Relaxed structures from a DFT study of gaseous ZnEt(CF3); name: ethyl(trifluoromethyl)zinc

They can include metastable forms and fragments. An ion may have rearranged or come apart. Learned potentials proposed many of the starting structures.

The neutral form of ZnEt(CF3) (3 C, 3 F, 5 H and 1 Zn atoms, singlet), relaxed in ωB97X-D3(BJ):
12
pbc="F F F"
Zn -0.082 0.277 0.745
C 0.317 -0.348 -2.086
C 0.373 0.801 -1.067
H 0.579 -0.003 -3.092
H 1.012 -1.152 -1.83
H -0.681 -0.79 -2.146
H -0.305 1.606 -1.37
H 1.374 1.243 -1.053
F -1.862 -0.646 2.739
C -0.553 -0.292 2.602
F 0.164 -1.372 3.023
F -0.337 0.677 3.535

The cation of ZnEt(CF3) (3 C, 3 F, 5 H and 1 Zn atoms, charge +1, doublet), relaxed in ωB97X-D3(BJ):
12
pbc="F F F"
Zn -0.312 0.71 -0.264
C 0.929 -1.881 0.347
C 0.804 -1.018 -0.853
H -0.024 -2.268 0.713
H 1.508 -2.765 0.018
H 1.505 -1.429 1.156
H 0.121 -1.329 -1.648
H 1.687 -0.473 -1.196
F -0.693 3.45 0.056
C -1.382 2.349 0.334
F -2.545 2.376 -0.307
F -1.598 2.277 1.644

The anion of ZnEt(CF3) (3 C, 3 F, 5 H and 1 Zn atoms, charge -1, doublet), relaxed in ωB97X-D3(BJ):
12
pbc="F F F"
Zn 1.009 0.705 1.101
C -0.219 -0.005 -1.548
C 0.883 0.866 -0.928
H -0.283 0.081 -2.645
H -0.066 -1.064 -1.315
H -1.204 0.256 -1.145
H 0.719 1.922 -1.181
H 1.859 0.606 -1.358
F -0.297 -1.89 1.655
C -0.372 -0.569 2.08
F -0.331 -0.678 3.454
F -1.697 -0.231 1.829
